Relaxed structures: Fm-3m HoS(100) on F-43m GaAs(110)

3 cells of HoS(100) on 2 of GaAs(110), with [011] along [1-10]; the film is strained by +3.5% and −2.4% in the plane and +0.1% along its normal. The learned potential PET-MAD placed the film on the substrate, for up to three pairs of terminations. DFT then relaxed up to 6 Å on each side of the interface, with the rest of the substrate held and the rest of the film rigid, and the same atoms of each slab alone.

The interface (24 As, 24 Ga, 15 Ho and 15 S atoms), relaxed in r2SCAN+rVV10:
78
Lattice="3.9949 0 0 0 11.2994 0 0 0 50.4" pbc="T T F"
As 3.987 1.229 7
As 3.987 6.878 7
Ga 1.99 2.421 7.67
Ga 1.99 8.071 7.67
Ga 3.994 0.015 9.154
Ga 3.994 5.665 9.154
As 1.995 4.246 9.254
As 1.995 9.896 9.254
As 3.994 1.387 11.22
As 3.994 7.037 11.22
Ga 1.997 2.811 11.251
Ga 1.997 8.46 11.251
Ga 0 0 13.233
As 1.998 4.237 13.233
Ga 0 5.65 13.233
As 1.998 9.887 13.233
As 0 1.412 15.23
Ga 1.998 2.825 15.23
As 0 7.062 15.23
Ga 1.998 8.475 15.23
Ga 0 0 17.228
As 1.998 4.237 17.228
Ga 0 5.65 17.228
As 1.998 9.887 17.228
As 0 1.412 19.226
Ga 1.998 2.825 19.226
As 0 7.062 19.226
Ga 1.998 8.475 19.226
Ga 0 0 21.223
As 1.998 4.237 21.223
Ga 0 5.65 21.223
As 1.998 9.887 21.223
As 0 1.412 23.22
Ga 1.998 2.825 23.22
As 0 7.062 23.22
Ga 1.998 8.475 23.22
Ga 0 11.193 25.145
As 1.997 4.337 25.181
Ga 3.994 5.75 25.298
As 1.997 9.786 25.285
As 3.994 1.384 27.013
Ga 1.997 2.755 26.992
Ga 1.997 8.503 27.438
As 3.994 7.015 27.467
Ga 3.993 0.344 29.203
As 1.996 3.757 29.233
Ga 3.994 5.288 29.322
As 1.996 10.101 29.412
Ho 1.996 1.525 31.17
Ho 1.995 5.3 31.682
Ho 1.995 9.197 32.133
S 3.993 3.368 32.233
S 3.993 7.297 32.158
S 3.993 11.08 32.319
S 1.995 5.347 34.802
S 1.995 1.588 34.922
Ho 3.992 3.458 34.883
Ho 3.992 7.247 34.895
S 1.995 9.118 34.906
Ho 3.992 10.994 34.959
Ho 1.996 1.589 37.652
S 3.993 3.472 37.652
Ho 1.996 5.356 37.652
S 3.993 7.239 37.652
Ho 1.996 9.122 37.652
S 3.993 11.005 37.652
S 1.994 1.59 40.369
Ho 3.993 3.472 40.435
S 1.994 5.356 40.369
Ho 3.993 7.238 40.435
S 1.994 9.123 40.369
Ho 3.993 11.005 40.435
Ho 1.995 1.59 42.999
Ho 1.995 5.356 42.999
Ho 1.995 9.123 42.999
S 3.992 3.474 43.3
S 3.992 7.24 43.3
S 3.992 11.007 43.3

The strained slab of Fm-3m HoS(100) alone (15 Ho and 15 S atoms), relaxed in r2SCAN+rVV10:
30
Lattice="3.9949 0 0 0 11.2994 0 0 0 25.6" pbc="T T F"
S 0.004 3.462 7.195
S 0.004 7.229 7.195
S 0.004 10.995 7.195
Ho 2.002 1.579 7.564
Ho 2.002 5.346 7.564
Ho 2.002 9.112 7.564
Ho 0.005 3.462 10.038
Ho 0.005 7.228 10.038
Ho 0.005 10.996 10.038
S 2.002 1.579 10.149
S 2.002 5.345 10.149
S 2.002 9.112 10.149
Ho 2.003 1.579 12.802
S 0.005 3.462 12.802
Ho 2.003 5.346 12.802
S 0.005 7.229 12.802
Ho 2.003 9.112 12.802
S 0.005 10.995 12.802
S 2.002 1.58 15.519
S 2.002 5.346 15.519
S 2.002 9.113 15.519
Ho 0.005 3.462 15.585
Ho 0.005 7.228 15.585
Ho 0.005 10.995 15.585
Ho 2.002 1.58 18.149
Ho 2.002 5.346 18.149
Ho 2.002 9.113 18.149
S 0.004 3.464 18.45
S 0.004 7.23 18.45
S 0.004 10.997 18.45
